Relaxed point defects in ONa2 (Fm-3m)

Each is one defect in a periodic cell, named by the atoms that it adds and removes. Nearby atoms may have rearranged, and its site needn't be the most stable one. Unless it was free, the lattice is the bulk crystal's, which may come from another functional.

Ca in place of one Na atom (CaNa31O16, charge +1), loosely relaxed in r2SCAN:
48
Lattice="-5.4975 5.4975 -5.4975 5.4975 5.4975 -5.4975 -5.4975 -5.4975 -5.4975" pbc="T T T"
Na -6.88 4.111 -15.086
Na -6.89 4.103 -12.354
Na -4.16 4.112 -12.363
Na -4.122 6.872 -12.255
O -8.293 2.699 -10.953
O -2.756 2.759 -11.012
O -5.506 5.487 -10.99
O -2.736 8.255 -10.99
Na -1.385 4.131 -9.663
Ca -9.617 1.375 -9.622
Na -6.752 1.373 -9.623
Na -4.122 1.374 -9.623
Na -1.492 1.376 -9.623
Na -6.861 4.133 -9.589
Na -4.121 4.123 -9.623
Na -1.374 6.872 -9.622
O -8.295 0.047 -8.3
O 0.054 2.7 -8.301
O -2.738 5.488 -8.259
O -2.755 -0.013 -8.242
O -5.486 2.76 -8.241
O -0.008 8.236 -8.241
Na -4.122 6.87 -6.995
Na -6.883 -4.084 -6.889
Na -6.891 -1.353 -6.9
Na -4.16 -1.364 -6.887
Na -1.384 1.335 -6.868
Na -6.859 1.413 -6.867
Na -4.122 1.372 -6.873
Na -6.85 4.142 -6.857
Na -4.081 4.109 -6.887
Na -1.351 4.099 -6.9
Na 1.416 4.134 -6.864
Na -1.362 6.832 -6.887
Na 1.374 6.871 -6.873
O -5.448 -5.448 -5.455
O -5.51 0.007 -5.511
O -2.736 2.74 -5.511
O 0.008 5.486 -5.513
Na -1.361 4.111 -4.166
Na -4.121 -1.254 -4.127
Na -4.122 1.373 -4.127
Na -1.375 1.373 -4.126
Na 1.375 1.375 -4.128
Na -4.122 4.005 -4.128
Na 1.373 4.122 -4.126
O -0.009 2.757 -2.761
O -2.737 0.008 -2.741
